Relaxed crystal structures

Ti2PtSi2 (P4/mbm), relaxed in r2SCAN:
{"group": "P4/mbm", "cell": {"a": 6.195, "c": 3.828}, "sites": [["Ti", "4g", 0.1675, 0.6675, 0], ["Pt", "2b", 0, 0, 0.5], ["Si", "4h", 0.368, 0.868, 0.5]]}

Ti2PtSi2 (C2/m), relaxed in r2SCAN:
{"group": "C2/m", "cell": {"a": 9.878, "b": 3.811, "c": 9.066, "beta": 117.76}, "sites": [["Ti", "4i", 0.0174, 0, 0.1866], ["Ti", "4i", 0.1877, 0, 0.599], ["Pt", "4i", 0.2887, 0, 0.1479], ["Si", "4i", 0.3696, 0, 0.9297], ["Si", "4i", 0.464, 0, 0.6102]]}

La2ScSi2 (P4/mbm), relaxed in r2SCAN:
{"group": "P4/mbm", "cell": {"a": 7.471, "c": 4.577}, "sites": [["La", "4g", 0.178, 0.678, 0], ["Sc", "2b", 0, 0, 0.5], ["Si", "4h", 0.3831, 0.8831, 0.5]]}
